Relaxed structures from a DFT study of the etch step *OH + *OH → *O + H2O(g) (H2O forming from OH and a neighbouring OH; once the site has reacted with 2 HBr) on bare tetragonal SrTiO3(001), TiO2-ended

They can include metastable forms and reference structures, such as a clean host or a free molecule. Learned potentials proposed many of the starting structures, and made any amorphous part.

A slab (BrHO64Sr16Ti24), relaxed in r2SCAN+rVV10 with the first 40 atoms held:
106
Lattice="11.0046 0 0 0 11.0046 0 0 0 22.5" pbc="T T F"
O 1.368 1.44 6.019
O 4.113 1.425 6.011
O 6.871 1.44 6.019
O 9.615 1.425 6.011
O 1.376 4.192 6.007
O 4.133 4.176 6
O 6.878 4.192 6.007
O 9.636 4.176 6
O 1.368 6.943 6.019
O 4.113 6.928 6.011
O 6.871 6.943 6.019
O 9.615 6.928 6.011
O 1.376 9.694 6.007
O 4.133 9.679 6
O 6.878 9.694 6.007
O 9.636 9.679 6
Ti 2.747 2.672 6.094
Ti 8.249 2.672 6.094
Ti 5.495 5.42 6.092
Ti 10.997 5.42 6.092
Ti 2.747 8.175 6.094
Ti 8.249 8.175 6.094
Ti 5.495 10.922 6.092
Ti 10.997 10.922 6.092
Sr -0.001 2.709 7.84
Sr 5.502 2.709 7.84
Sr 2.739 5.46 7.839
Sr 8.241 5.46 7.839
Sr -0.001 8.211 7.84
Sr 5.502 8.211 7.84
Sr 2.739 10.963 7.839
Sr 8.241 10.963 7.839
O 5.492 0.015 7.94
O 10.994 0.015 7.94
O 2.755 2.787 7.94
O 8.258 2.787 7.94
O 5.492 5.518 7.94
O 10.994 5.518 7.94
O 2.755 8.29 7.94
O 8.258 8.29 7.94
O 6.992 6.802 9.846
O 1.477 1.276 9.853
O 6.995 1.296 9.872
O 4.253 1.491 9.894
O 9.74 1.506 9.902
Ti 8.247 2.68 9.893
O 1.27 4.053 9.904
O 6.78 4.056 9.905
O 9.526 4.257 9.909
Ti 5.479 5.44 9.887
Ti 10.965 5.449 9.889
O 1.485 6.798 9.879
O 4.233 7.013 9.886
O 9.74 7.01 9.889
Ti 2.734 8.183 9.888
Ti 8.214 8.204 9.88
O 1.274 9.546 9.894
O 6.793 9.55 9.892
O 4.031 9.755 9.925
O 9.539 9.76 9.948
Ti 5.448 10.977 9.887
Ti 10.993 10.951 9.888
Ti 2.708 2.698 9.991
O 4.037 4.258 9.957
O 5.548 0.007 11.843
O 2.7 2.672 11.846
O 8.259 2.74 11.847
O 0.003 5.533 11.847
O 5.571 5.598 11.844
O 0.07 0.042 11.873
Sr 2.721 0.021 11.922
Sr 5.448 2.742 11.93
Sr 2.711 5.476 11.937
Sr 8.234 5.484 11.904
O 2.74 8.248 11.852
O 8.226 8.213 11.853
Sr 10.976 8.226 11.9
Sr 5.453 8.287 11.899
Sr 8.195 10.999 11.906
Sr 0.013 2.752 11.961
O 4.168 4.149 13.647
Ti 5.408 0.019 13.693
O 4.17 1.36 13.726
Ti 8.159 2.76 13.689
O 1.415 4.073 13.717
Ti 10.906 5.515 13.696
Ti 5.498 5.602 13.676
Ti 2.659 8.245 13.695
Ti 8.166 8.266 13.686
O 9.652 9.594 13.74
Ti 10.866 10.958 13.697
O 6.94 1.364 13.787
O 9.71 1.36 13.768
O 6.909 4.112 13.753
O 9.676 4.119 13.758
O 1.43 6.85 13.783
O 4.181 6.871 13.783
O 6.925 6.853 13.837
O 9.672 6.863 13.78
O 1.411 9.599 13.816
O 4.166 9.635 13.758
O 6.925 9.6 13.774
Ti 2.821 2.957 14.005
O 1.486 1.218 14.058
H 2.092 0.65 14.557
Br 2.981 2.9 16.432

A slab (Br2H2O64Sr16Ti24), relaxed in r2SCAN+rVV10 with the first 40 atoms held:
108
Lattice="11.0046 0 0 0 11.0046 0 0 0 22.5" pbc="T T F"
O 1.368 1.44 6.019
O 4.113 1.425 6.011
O 6.871 1.44 6.019
O 9.615 1.425 6.011
O 1.376 4.192 6.007
O 4.133 4.176 6
O 6.878 4.192 6.007
O 9.636 4.176 6
O 1.368 6.943 6.019
O 4.113 6.928 6.011
O 6.871 6.943 6.019
O 9.615 6.928 6.011
O 1.376 9.694 6.007
O 4.133 9.679 6
O 6.878 9.694 6.007
O 9.636 9.679 6
Ti 2.747 2.672 6.094
Ti 8.249 2.672 6.094
Ti 5.495 5.42 6.092
Ti 10.997 5.42 6.092
Ti 2.747 8.175 6.094
Ti 8.249 8.175 6.094
Ti 5.495 10.922 6.092
Ti 10.997 10.922 6.092
Sr -0.001 2.709 7.84
Sr 5.502 2.709 7.84
Sr 2.739 5.46 7.839
Sr 8.241 5.46 7.839
Sr -0.001 8.211 7.84
Sr 5.502 8.211 7.84
Sr 2.739 10.963 7.839
Sr 8.241 10.963 7.839
O 5.492 0.015 7.94
O 10.994 0.015 7.94
O 2.755 2.787 7.94
O 8.258 2.787 7.94
O 5.492 5.518 7.94
O 10.994 5.518 7.94
O 2.755 8.29 7.94
O 8.258 8.29 7.94
O 6.974 6.815 9.84
O 1.467 1.284 9.853
O 6.969 1.298 9.88
O 4.232 1.468 9.89
O 9.742 1.463 9.873
O 1.295 4.071 9.913
O 9.557 4.233 9.916
Ti 5.46 5.46 9.88
Ti 10.96 5.455 9.881
O 1.468 6.82 9.866
O 4.216 6.989 9.86
O 9.721 6.986 9.875
Ti 2.721 8.207 9.876
Ti 8.209 8.205 9.877
O 1.307 9.565 9.94
O 6.819 9.565 9.9
O 4.056 9.725 9.92
Ti 5.459 10.993 9.882
Ti 10.964 10.986 9.877
Ti 2.703 2.698 9.99
Ti 8.228 2.699 9.99
O 6.8 4.075 9.96
O 4.059 4.235 9.956
O 9.572 9.727 9.967
O 2.7 2.667 11.846
O 8.333 2.675 11.849
O 0.019 5.576 11.836
O 5.518 5.665 11.84
Sr 10.971 8.195 11.848
O 5.521 11.002 11.841
Sr 2.741 0.026 11.893
Sr 8.185 0.012 11.901
O 0.037 0.105 11.903
Sr 5.458 2.731 11.926
Sr 10.971 2.765 11.931
Sr 2.687 5.454 11.889
Sr 8.223 5.456 11.891
O 2.767 8.209 11.857
O 8.223 8.194 11.851
Sr 5.457 8.304 11.86
O 6.828 4.124 13.642
O 4.133 4.19 13.627
Ti 5.395 0.014 13.694
O 4.204 1.39 13.736
O 6.965 1.361 13.724
O 1.373 4.057 13.711
O 9.641 4.175 13.674
Ti 10.877 5.513 13.688
Ti 5.483 5.607 13.658
Ti 2.715 8.163 13.684
Ti 8.152 8.254 13.678
O 9.614 9.665 13.713
Ti 11.002 10.813 13.694
O 6.924 6.839 13.836
O 1.451 6.852 13.791
O 4.179 6.918 13.831
O 9.689 6.913 13.785
O 1.374 9.587 13.785
O 6.905 9.59 13.756
O 4.13 9.666 13.758
O 9.903 1.477 14.03
Ti 8.043 2.818 13.961
Ti 2.808 2.969 13.998
O 1.549 1.193 14.087
H 2.187 0.674 14.6
H 10.342 2.014 14.708
Br 2.971 2.946 16.413
Br 8.236 2.943 16.378

A slab (Br2H2O64Sr16Ti24), relaxed in r2SCAN+rVV10 with the first 40 atoms held:
108
Lattice="11.0046 0 0 0 11.0046 0 0 0 22.5" pbc="T T F"
O 1.368 1.44 6.019
O 4.113 1.425 6.011
O 6.871 1.44 6.019
O 9.615 1.425 6.011
O 1.376 4.192 6.007
O 4.133 4.176 6
O 6.878 4.192 6.007
O 9.636 4.176 6
O 1.368 6.943 6.019
O 4.113 6.928 6.011
O 6.871 6.943 6.019
O 9.615 6.928 6.011
O 1.376 9.694 6.007
O 4.133 9.679 6
O 6.878 9.694 6.007
O 9.636 9.679 6
Ti 2.747 2.672 6.094
Ti 8.249 2.672 6.094
Ti 5.495 5.42 6.092
Ti 10.997 5.42 6.092
Ti 2.747 8.175 6.094
Ti 8.249 8.175 6.094
Ti 5.495 10.922 6.092
Ti 10.997 10.922 6.092
Sr -0.001 2.709 7.84
Sr 5.502 2.709 7.84
Sr 2.739 5.46 7.839
Sr 8.241 5.46 7.839
Sr -0.001 8.211 7.84
Sr 5.502 8.211 7.84
Sr 2.739 10.963 7.839
Sr 8.241 10.963 7.839
O 5.492 0.015 7.94
O 10.994 0.015 7.94
O 2.755 2.787 7.94
O 8.258 2.787 7.94
O 5.492 5.518 7.94
O 10.994 5.518 7.94
O 2.755 8.29 7.94
O 8.258 8.29 7.94
O 6.965 6.828 9.847
O 6.797 9.576 9.843
O 1.468 1.286 9.854
O 6.966 1.321 9.869
O 4.225 1.479 9.945
O 9.721 1.488 9.915
Ti 8.27 2.698 9.884
O 1.29 4.049 9.876
O 6.787 4.074 9.893
O 9.524 4.234 9.906
Ti 5.475 5.437 9.882
O 1.466 6.818 9.883
O 4.217 6.996 9.882
O 9.703 7 9.939
Ti 2.736 8.18 9.887
Ti 8.227 8.196 9.869
O 1.284 9.561 9.891
O 4.045 9.744 9.913
O 9.549 9.75 9.944
Ti 11.002 10.949 9.885
Ti 5.477 10.958 9.87
Ti 2.708 2.693 9.99
O 4.047 4.24 9.974
Ti 10.994 5.434 9.969
O 8.223 2.739 11.842
O 0.051 5.471 11.84
O 5.588 5.6 11.84
O 2.763 8.28 11.839
Sr 5.439 8.255 11.847
O 8.137 8.301 11.846
O 5.598 10.958 11.845
O 0.075 0.045 11.871
Sr 8.228 0.019 11.865
O 2.637 2.712 11.888
Sr 5.519 2.733 11.859
Sr 8.256 5.48 11.877
Sr 10.992 8.207 11.886
Sr 2.732 10.998 11.902
Sr 0.007 2.792 11.999
Sr 2.674 5.441 11.984
O 4.194 4.118 13.617
O 9.598 6.915 13.645
O 4.201 1.367 13.653
Ti 8.147 2.769 13.69
O 9.627 4.162 13.686
Ti 5.518 5.606 13.665
O 1.396 6.866 13.677
Ti 2.633 8.217 13.686
Ti 8.162 8.284 13.662
O 9.635 9.608 13.725
Ti 5.498 10.919 13.674
Ti 10.868 10.963 13.689
O 6.937 1.382 13.785
O 9.722 1.382 13.761
O 6.9 4.133 13.763
O 4.155 6.848 13.769
O 6.899 6.895 13.829
O 1.402 9.58 13.813
O 6.915 9.648 13.849
O 4.176 9.655 13.76
Ti 3.048 2.762 13.943
O 1.378 3.997 13.886
Ti 10.787 5.588 13.921
O 1.511 1.164 14.066
H 2.053 0.565 14.602
H 1.228 3.953 14.852
Br 10.982 5.548 16.35
Br 3.064 2.801 16.384

A slab (Br2H2O64Sr16Ti24), relaxed in r2SCAN+rVV10 with the first 40 atoms held:
108
Lattice="11.0046 0 0 0 11.0046 0 0 0 22.5" pbc="T T F"
O 1.368 1.44 6.019
O 4.113 1.425 6.011
O 6.871 1.44 6.019
O 9.615 1.425 6.011
O 1.376 4.192 6.007
O 4.133 4.176 6
O 6.878 4.192 6.007
O 9.636 4.176 6
O 1.368 6.943 6.019
O 4.113 6.928 6.011
O 6.871 6.943 6.019
O 9.615 6.928 6.011
O 1.376 9.694 6.007
O 4.133 9.679 6
O 6.878 9.694 6.007
O 9.636 9.679 6
Ti 2.747 2.672 6.094
Ti 8.249 2.672 6.094
Ti 5.495 5.42 6.092
Ti 10.997 5.42 6.092
Ti 2.747 8.175 6.094
Ti 8.249 8.175 6.094
Ti 5.495 10.922 6.092
Ti 10.997 10.922 6.092
Sr -0.001 2.709 7.84
Sr 5.502 2.709 7.84
Sr 2.739 5.46 7.839
Sr 8.241 5.46 7.839
Sr -0.001 8.211 7.84
Sr 5.502 8.211 7.84
Sr 2.739 10.963 7.839
Sr 8.241 10.963 7.839
O 5.492 0.015 7.94
O 10.994 0.015 7.94
O 2.755 2.787 7.94
O 8.258 2.787 7.94
O 5.492 5.518 7.94
O 10.994 5.518 7.94
O 2.755 8.29 7.94
O 8.258 8.29 7.94
O 6.965 6.82 9.821
O 1.462 1.302 9.855
O 6.97 1.325 9.884
O 4.232 1.472 9.879
O 9.712 1.488 9.867
Ti 8.249 2.68 9.884
O 1.295 4.077 9.915
O 6.811 4.079 9.945
O 9.546 4.234 9.903
Ti 10.966 5.441 9.883
Ti 5.476 5.46 9.872
O 1.456 6.82 9.87
O 4.214 6.982 9.852
O 9.71 6.98 9.88
Ti 2.723 8.197 9.88
Ti 8.223 8.208 9.871
O 6.816 9.575 9.89
O 4.055 9.725 9.929
Ti 5.45 10.971 9.888
Ti 2.712 2.685 9.972
O 4.067 4.234 9.955
O 1.309 9.564 9.962
O 9.556 9.72 9.967
Ti 10.985 10.973 9.991
O 5.552 0.006 11.835
O 2.721 2.683 11.841
O 10.987 5.548 11.845
O 5.559 5.652 11.841
O 2.802 8.154 11.845
O 8.181 8.165 11.845
O 10.991 0.134 11.887
Sr 5.439 2.729 11.88
O 8.325 2.709 11.868
Sr 2.698 5.46 11.87
Sr 8.239 5.489 11.86
Sr 10.969 8.215 11.865
Sr 5.462 8.296 11.853
Sr 8.223 10.979 11.895
Sr 2.691 0.031 11.977
Sr 0.026 2.715 11.981
O 4.166 4.179 13.611
O 1.361 9.559 13.633
O 9.599 9.627 13.631
Ti 5.396 0.01 13.684
O 4.226 1.39 13.707
Ti 8.11 2.782 13.687
O 1.414 4.114 13.686
O 6.87 4.125 13.715
Ti 10.896 5.525 13.694
Ti 5.507 5.59 13.656
Ti 2.735 8.146 13.671
Ti 8.14 8.242 13.679
O 4.127 9.655 13.733
O 6.981 1.356 13.764
O 9.662 4.154 13.801
O 1.442 6.857 13.797
O 4.185 6.898 13.827
O 9.682 6.903 13.779
O 6.903 9.583 13.762
O 1.48 1.296 13.92
Ti 2.821 2.974 13.936
O 6.925 6.833 13.864
Ti 10.985 10.719 13.932
O 9.75 1.508 14.039
H 10.317 2.018 14.636
H 1.736 1.071 14.835
Br 2.897 2.838 16.365
Br 0.107 10.739 16.378

A slab (Br2O63Sr16Ti24), relaxed in r2SCAN+rVV10 with the first 40 atoms held:
105
Lattice="11.0046 0 0 0 11.0046 0 0 0 22.5" pbc="T T F"
O 1.368 1.44 6.019
O 4.113 1.425 6.011
O 6.871 1.44 6.019
O 9.615 1.425 6.011
O 1.376 4.192 6.007
O 4.133 4.176 6
O 6.878 4.192 6.007
O 9.636 4.176 6
O 1.368 6.943 6.019
O 4.113 6.928 6.011
O 6.871 6.943 6.019
O 9.615 6.928 6.011
O 1.376 9.694 6.007
O 4.133 9.679 6
O 6.878 9.694 6.007
O 9.636 9.679 6
Ti 2.747 2.672 6.094
Ti 8.249 2.672 6.094
Ti 5.495 5.42 6.092
Ti 10.997 5.42 6.092
Ti 2.747 8.175 6.094
Ti 8.249 8.175 6.094
Ti 5.495 10.922 6.092
Ti 10.997 10.922 6.092
Sr -0.001 2.709 7.84
Sr 5.502 2.709 7.84
Sr 2.739 5.46 7.839
Sr 8.241 5.46 7.839
Sr -0.001 8.211 7.84
Sr 5.502 8.211 7.84
Sr 2.739 10.963 7.839
Sr 8.241 10.963 7.839
O 5.492 0.015 7.94
O 10.994 0.015 7.94
O 2.755 2.787 7.94
O 8.258 2.787 7.94
O 5.492 5.518 7.94
O 10.994 5.518 7.94
O 2.755 8.29 7.94
O 8.258 8.29 7.94
O 9.724 1.505 9.838
O 1.449 1.296 9.899
O 6.975 1.315 9.893
O 4.232 1.479 9.878
Ti 8.265 2.669 9.912
O 1.273 4.073 9.901
O 4.047 4.254 9.893
O 9.525 4.255 9.916
Ti 5.49 5.434 9.887
Ti 10.975 5.442 9.884
O 1.467 6.822 9.873
O 6.973 6.811 9.862
O 4.223 7.007 9.864
O 9.723 7.005 9.873
Ti 2.758 8.172 9.886
Ti 8.244 8.199 9.878
O 6.791 9.562 9.899
O 4.025 9.747 9.895
O 9.527 9.749 9.901
Ti 5.46 10.954 9.884
Ti 10.989 10.952 9.914
Ti 2.742 2.692 9.966
O 6.796 4.064 9.982
O 1.269 9.577 9.985
O 2.767 2.745 11.805
O 5.476 5.589 11.846
O 10.993 5.557 11.837
O 8.248 8.215 11.844
O 5.505 10.986 11.833
Sr 2.767 0.04 11.919
O 10.835 0.111 11.902
O 8.394 2.622 11.905
Sr 5.406 2.73 11.932
Sr 0.073 2.758 11.899
Sr 2.717 5.429 11.924
Sr 8.237 5.519 11.899
O 2.796 8.206 11.851
Sr 10.982 8.215 11.908
Sr 5.51 8.272 11.902
Sr 8.189 10.959 11.871
Ti 5.395 0.002 13.689
O 1.319 1.349 13.662
O 4.155 1.338 13.706
O 6.928 1.369 13.715
Ti 8.083 2.82 13.726
O 1.394 4.129 13.696
O 4.131 4.117 13.705
O 6.864 4.116 13.711
O 9.655 4.092 13.709
Ti 10.901 5.485 13.685
Ti 5.49 5.599 13.677
Ti 2.751 8.151 13.673
Ti 8.256 8.344 13.693
O 1.404 9.629 13.716
O 9.631 9.604 13.72
Ti 0.175 10.926 13.732
O 6.864 6.83 13.788
O 9.641 6.836 13.797
O 1.4 6.902 13.77
O 4.125 6.867 13.831
O 4.153 9.615 13.759
O 6.906 9.591 13.753
Ti 2.745 2.884 13.983
Br 9.634 1.359 15.339
Br 2.739 2.71 16.385

A slab (Br2O63Sr16Ti24), relaxed in r2SCAN+rVV10 with the first 40 atoms held:
105
Lattice="11.0046 0 0 0 11.0046 0 0 0 22.5" pbc="T T F"
O 1.368 1.44 6.019
O 4.113 1.425 6.011
O 6.871 1.44 6.019
O 9.615 1.425 6.011
O 1.376 4.192 6.007
O 4.133 4.176 6
O 6.878 4.192 6.007
O 9.636 4.176 6
O 1.368 6.943 6.019
O 4.113 6.928 6.011
O 6.871 6.943 6.019
O 9.615 6.928 6.011
O 1.376 9.694 6.007
O 4.133 9.679 6
O 6.878 9.694 6.007
O 9.636 9.679 6
Ti 2.747 2.672 6.094
Ti 8.249 2.672 6.094
Ti 5.495 5.42 6.092
Ti 10.997 5.42 6.092
Ti 2.747 8.174 6.094
Ti 8.249 8.174 6.094
Ti 5.495 10.922 6.092
Ti 10.997 10.922 6.092
Sr -0.001 2.709 7.84
Sr 5.502 2.709 7.84
Sr 2.739 5.46 7.839
Sr 8.241 5.46 7.839
Sr -0.001 8.211 7.84
Sr 5.502 8.211 7.84
Sr 2.739 10.963 7.839
Sr 8.241 10.963 7.839
O 5.492 0.016 7.94
O 10.994 0.016 7.94
O 2.755 2.787 7.94
O 8.258 2.787 7.94
O 5.492 5.518 7.94
O 10.994 5.518 7.94
O 2.755 8.29 7.94
O 8.258 8.29 7.94
O 9.734 1.517 9.844
O 1.459 1.292 9.895
O 6.984 1.307 9.899
O 4.241 1.49 9.878
Ti 8.266 2.66 9.914
O 1.262 4.068 9.901
O 4.038 4.264 9.887
O 9.515 4.264 9.915
Ti 5.489 5.423 9.888
Ti 10.977 5.432 9.885
O 1.472 6.818 9.873
O 6.979 6.807 9.865
O 4.228 7.016 9.865
O 9.727 7.016 9.87
Ti 2.76 8.166 9.887
Ti 8.249 8.186 9.881
O 6.776 9.559 9.9
O 4.015 9.757 9.896
O 9.519 9.764 9.906
Ti 5.465 10.939 9.885
Ti 10.99 10.944 9.912
Ti 2.748 2.676 9.962
O 6.787 4.055 9.982
O 1.259 9.571 9.981
O 5.494 0.001 11.841
O 2.765 2.768 11.803
O 5.477 5.6 11.841
O 10.983 5.576 11.83
O 8.249 8.242 11.841
Sr 2.762 0.01 11.933
O 10.866 0.135 11.901
O 8.391 2.637 11.915
Sr 0.07 2.741 11.889
Sr 5.403 2.701 11.931
Sr 2.707 5.398 11.905
Sr 8.243 5.494 11.899
O 2.792 8.22 11.853
Sr 5.511 8.232 11.906
Sr 10.983 8.186 11.909
Sr 8.2 10.933 11.889
O 1.35 1.399 13.674
O 4.108 1.399 13.722
O 6.897 1.427 13.731
Ti 8.069 2.84 13.734
O 9.632 4.147 13.709
O 1.351 4.176 13.67
O 4.158 4.178 13.691
O 6.878 4.174 13.721
Ti 11 5.395 13.681
Ti 5.386 5.499 13.672
Ti 2.748 8.147 13.677
Ti 8.246 8.154 13.697
O 1.394 9.642 13.726
O 9.641 9.696 13.728
Ti 0.077 10.84 13.733
Ti 5.489 10.905 13.692
O 1.395 6.923 13.775
O 4.143 6.91 13.834
O 6.888 6.918 13.774
O 9.625 6.93 13.788
O 4.13 9.658 13.767
O 6.874 9.679 13.757
Ti 2.73 2.614 13.977
Br 9.669 1.449 15.327
Br 2.705 2.807 16.379

A slab (Br2O63Sr16Ti24), relaxed in r2SCAN+rVV10 with the first 40 atoms held:
105
Lattice="11.0046 0 0 0 11.0046 0 0 0 22.5" pbc="T T F"
O 1.37 1.44 6.02
O 4.11 1.43 6.01
O 6.87 1.44 6.02
O 9.62 1.43 6.01
O 1.38 4.19 6.01
O 4.13 4.18 6
O 6.88 4.19 6.01
O 9.64 4.18 6
O 1.37 6.94 6.02
O 4.11 6.93 6.01
O 6.87 6.94 6.02
O 9.62 6.93 6.01
O 1.38 9.69 6.01
O 4.13 9.68 6
O 6.88 9.69 6.01
O 9.64 9.68 6
Ti 2.75 2.67 6.09
Ti 8.25 2.67 6.09
Ti 5.5 5.42 6.09
Ti 11 5.42 6.09
Ti 2.75 8.17 6.09
Ti 8.25 8.17 6.09
Ti 5.5 10.92 6.09
Ti 11 10.92 6.09
Sr 0 2.71 7.84
Sr 5.5 2.71 7.84
Sr 2.74 5.46 7.84
Sr 8.24 5.46 7.84
Sr 0 8.21 7.84
Sr 5.5 8.21 7.84
Sr 2.74 10.96 7.84
Sr 8.24 10.96 7.84
O 5.49 0.02 7.94
O 10.99 0.02 7.94
O 2.76 2.79 7.94
O 8.26 2.79 7.94
O 5.49 5.52 7.94
O 10.99 5.52 7.94
O 2.76 8.29 7.94
O 8.26 8.29 7.94
O 9.734 1.513 9.845
O 1.459 1.295 9.892
O 6.986 1.308 9.892
O 4.242 1.487 9.878
Ti 8.26 2.664 9.912
O 1.27 4.071 9.9
O 4.044 4.261 9.895
O 9.523 4.26 9.92
Ti 5.484 5.431 9.89
Ti 10.968 5.442 9.881
O 1.471 6.82 9.87
O 6.98 6.808 9.858
O 4.228 7.013 9.866
O 9.729 7.01 9.874
Ti 2.755 8.17 9.886
Ti 8.237 8.195 9.881
O 6.787 9.559 9.894
O 4.021 9.753 9.9
O 9.527 9.759 9.912
Ti 5.457 10.951 9.888
Ti 10.984 10.95 9.911
Ti 2.737 2.687 9.961
O 6.794 4.059 9.978
O 1.265 9.575 9.979
O 2.773 2.756 11.803
O 5.492 5.603 11.841
O 11.001 5.565 11.835
O 8.256 8.226 11.842
O 5.514 10.995 11.833
Sr 2.745 0.029 11.925
O 10.873 0.134 11.906
O 8.393 2.631 11.908
Sr 5.396 2.719 11.927
Sr 0.054 2.76 11.889
Sr 2.697 5.408 11.912
Sr 8.223 5.509 11.898
O 2.793 8.212 11.852
Sr 10.97 8.196 11.901
Sr 5.49 8.257 11.908
Sr 8.189 10.942 11.889
Ti 5.394 0.003 13.69
O 1.36 1.396 13.677
O 4.161 1.356 13.702
O 6.931 1.395 13.728
Ti 8.079 2.828 13.729
O 1.397 4.133 13.691
O 9.659 4.116 13.703
O 4.171 4.171 13.686
O 6.887 4.152 13.719
Ti 5.392 5.499 13.673
Ti 10.904 5.487 13.685
Ti 2.754 8.145 13.675
Ti 8.154 8.242 13.698
O 1.416 9.639 13.729
O 9.676 9.658 13.726
Ti 0.085 10.829 13.736
O 1.425 6.898 13.777
O 4.163 6.906 13.832
O 6.922 6.883 13.785
O 9.679 6.872 13.793
O 4.158 9.635 13.758
O 6.928 9.624 13.754
Ti 2.604 2.74 13.974
Br 9.68 1.416 15.331
Br 2.774 2.746 16.379

A slab (Br2O63Sr16Ti24), relaxed in r2SCAN+rVV10 with the first 40 atoms held:
105
Lattice="11.0046 0 0 0 11.0046 0 0 0 22.5" pbc="T T F"
O 1.368 1.44 6.019
O 4.113 1.425 6.011
O 6.871 1.44 6.019
O 9.615 1.425 6.011
O 1.376 4.192 6.007
O 4.133 4.176 6
O 6.878 4.192 6.007
O 9.636 4.176 6
O 1.368 6.943 6.019
O 4.113 6.928 6.011
O 6.871 6.943 6.019
O 9.615 6.928 6.011
O 1.376 9.694 6.007
O 4.133 9.679 6
O 6.878 9.694 6.007
O 9.636 9.679 6
Ti 2.747 2.672 6.094
Ti 8.249 2.672 6.094
Ti 5.495 5.42 6.092
Ti 10.997 5.42 6.092
Ti 2.747 8.175 6.094
Ti 8.249 8.175 6.094
Ti 5.495 10.922 6.092
Ti 10.997 10.922 6.092
Sr -0.001 2.709 7.84
Sr 5.502 2.709 7.84
Sr 2.739 5.46 7.839
Sr 8.241 5.46 7.839
Sr -0.001 8.211 7.84
Sr 5.502 8.211 7.84
Sr 2.739 10.963 7.839
Sr 8.241 10.963 7.839
O 5.492 0.015 7.94
O 10.994 0.015 7.94
O 2.755 2.787 7.94
O 8.258 2.787 7.94
O 5.492 5.518 7.94
O 10.994 5.518 7.94
O 2.755 8.29 7.94
O 8.258 8.29 7.94
O 1.456 1.314 9.811
O 6.959 6.825 9.795
O 6.957 1.323 9.866
O 4.224 1.471 9.894
O 9.697 1.482 9.887
Ti 8.249 2.679 9.878
O 1.304 4.085 9.902
O 6.802 4.083 9.893
O 9.557 4.227 9.917
Ti 10.99 5.446 9.879
Ti 5.491 5.451 9.883
O 1.45 6.823 9.866
O 4.201 6.978 9.885
O 9.705 6.981 9.898
Ti 2.729 8.195 9.88
Ti 8.228 8.194 9.877
O 1.307 9.567 9.908
O 6.811 9.581 9.887
O 4.056 9.725 9.93
Ti 5.473 10.964 9.878
Ti 2.721 2.673 9.988
O 4.066 4.229 10.013
O 9.557 9.72 10.014
Ti 11.003 10.966 9.99
O 5.547 0.026 11.84
O 8.216 2.755 11.833
O 0.015 5.542 11.842
O 5.631 5.655 11.846
O 2.731 8.228 11.842
O 0.115 0.152 11.872
O 2.637 2.613 11.873
Sr 5.504 2.726 11.888
Sr 10.995 2.759 11.887
Sr 2.71 5.491 11.897
Sr 8.269 5.457 11.86
O 8.118 8.138 11.854
Sr 11.002 8.219 11.891
Sr 5.444 8.279 11.874
Sr 2.724 10.965 11.88
Sr 8.22 10.985 11.894
O 4.166 4.213 13.606
O 9.608 9.543 13.615
Ti 5.383 0.023 13.678
O 4.077 1.373 13.673
O 9.676 1.394 13.665
Ti 8.278 2.642 13.675
O 1.397 4.031 13.691
O 9.647 4.129 13.734
O 6.871 4.179 13.738
Ti 5.637 5.529 13.67
Ti 10.896 5.507 13.688
O 9.631 6.846 13.749
Ti 2.746 8.156 13.691
Ti 8.111 8.238 13.678
O 4.152 9.663 13.732
O 1.379 9.75 13.694
O 6.895 1.413 13.791
O 1.38 6.905 13.795
O 4.114 6.925 13.75
O 6.911 9.631 13.752
Ti 2.922 3.005 13.931
Ti 10.844 10.759 13.916
O 6.864 6.901 13.961
Br 10.966 0.104 16.291
Br 2.822 2.7 16.311
